Relaxed crystal structures

TaO2(ClO2) (P1), relaxed in r2SCAN+rVV10:
{"group": "P1", "cell": {"a": 3.809, "b": 3.813, "c": 6.24, "alpha": 87.48, "beta": 104.76, "gamma": 89.68}, "sites": [["Ta", "1a", 0.012, 0.015, 0], ["O", "1a", 0.0343, 0.5121, 0.0473], ["O", "1a", 0.4894, 0.015, -0.0473], ["O", "1a", 0.1425, -0.0283, 0.3472], ["O", "1a", 0.8282, 0.0609, 0.6512], ["Cl", "1a", 0.0277, 0.2635, 0.4914]]}

NbO2(ClO2) (P21), relaxed in r2SCAN+D4:
{"group": "P2_1", "cell": {"a": 3.811, "b": 7.563, "c": 6.271, "beta": 105.61}, "sites": [["Nb", "2a", 0.0639, -0.011, 0.0501], ["Cl", "2a", 0.0253, 0.1172, 0.5546], ["O", "2a", 0.0244, 0.746, 0.0445], ["O", "2a", 0.0498, 0.4581, 0.2963], ["O", "2a", 0.2381, 0.035, 0.3964], ["O", "2a", 0.4324, 0.5101, 0.9023]]}

NbO2(ClO2) (Ima2), relaxed in r2SCAN+rVV10:
{"group": "Ima2", "cell": {"a": 12.465, "b": 5.023, "c": 5.565}, "sites": [["Nb", "4a", 0, 0, 0.022], ["Cl", "4b", 0.25, -0.0083, -0.1011], ["O", "8c", 0.152, 0.1662, -0.0148], ["O", "8c", -0.0452, 0.2596, 0.2273]]}

NbO2(ClO2) (Cc), relaxed in r2SCAN+rVV10:
{"group": "Cc", "cell": {"a": 12.313, "b": 5.315, "c": 5.507, "beta": 101.22}, "sites": [["Nb", "4a", 0, 0.247, 0], ["Cl", "4a", 0.2293, 0.3042, 0.3803], ["O", "4a", 0.0277, 0.472, 0.7668], ["O", "4a", 0.1685, 0.1743, 0.1298], ["O", "4a", 0.3352, 0.1416, 0.4719], ["O", "4a", 0.4744, 0.4671, 0.8086]]}

NbO2(ClO2) (Pc), relaxed in r2SCAN+rVV10:
{"group": "Pc", "cell": {"a": 6.303, "b": 3.84, "c": 7.459, "beta": 103.72}, "sites": [["Nb", "2a", 0, 0.0624, 0.017], ["O", "2a", 0.0539, 0.5285, 0.0298], ["O", "2a", -0.0599, 0.004, 0.2541], ["O", "2a", 0.3418, 0.004, 0.0809], ["O", "2a", 0.6519, 0.1215, -0.0714], ["Cl", "2a", 0.5065, 0.2969, 0.0491]]}

NbO2(ClO2) (C2), relaxed in r2SCAN+rVV10:
{"group": "C2", "cell": {"a": 5.366, "b": 5.377, "c": 12.489, "beta": 101.39}, "sites": [["Nb", "2a", 0, -0.02, 0], ["Nb", "2b", 0, -0.2142, 0.5], ["O", "4c", -0.231, 0.2548, 0.025], ["O", "4c", -0.2647, 0.0192, 0.4753], ["O", "4c", 0.0762, -0.0321, 0.1721], ["O", "4c", -0.0606, -0.231, 0.3277], ["Cl", "4c", -0.1255, -0.0015, 0.248]]}
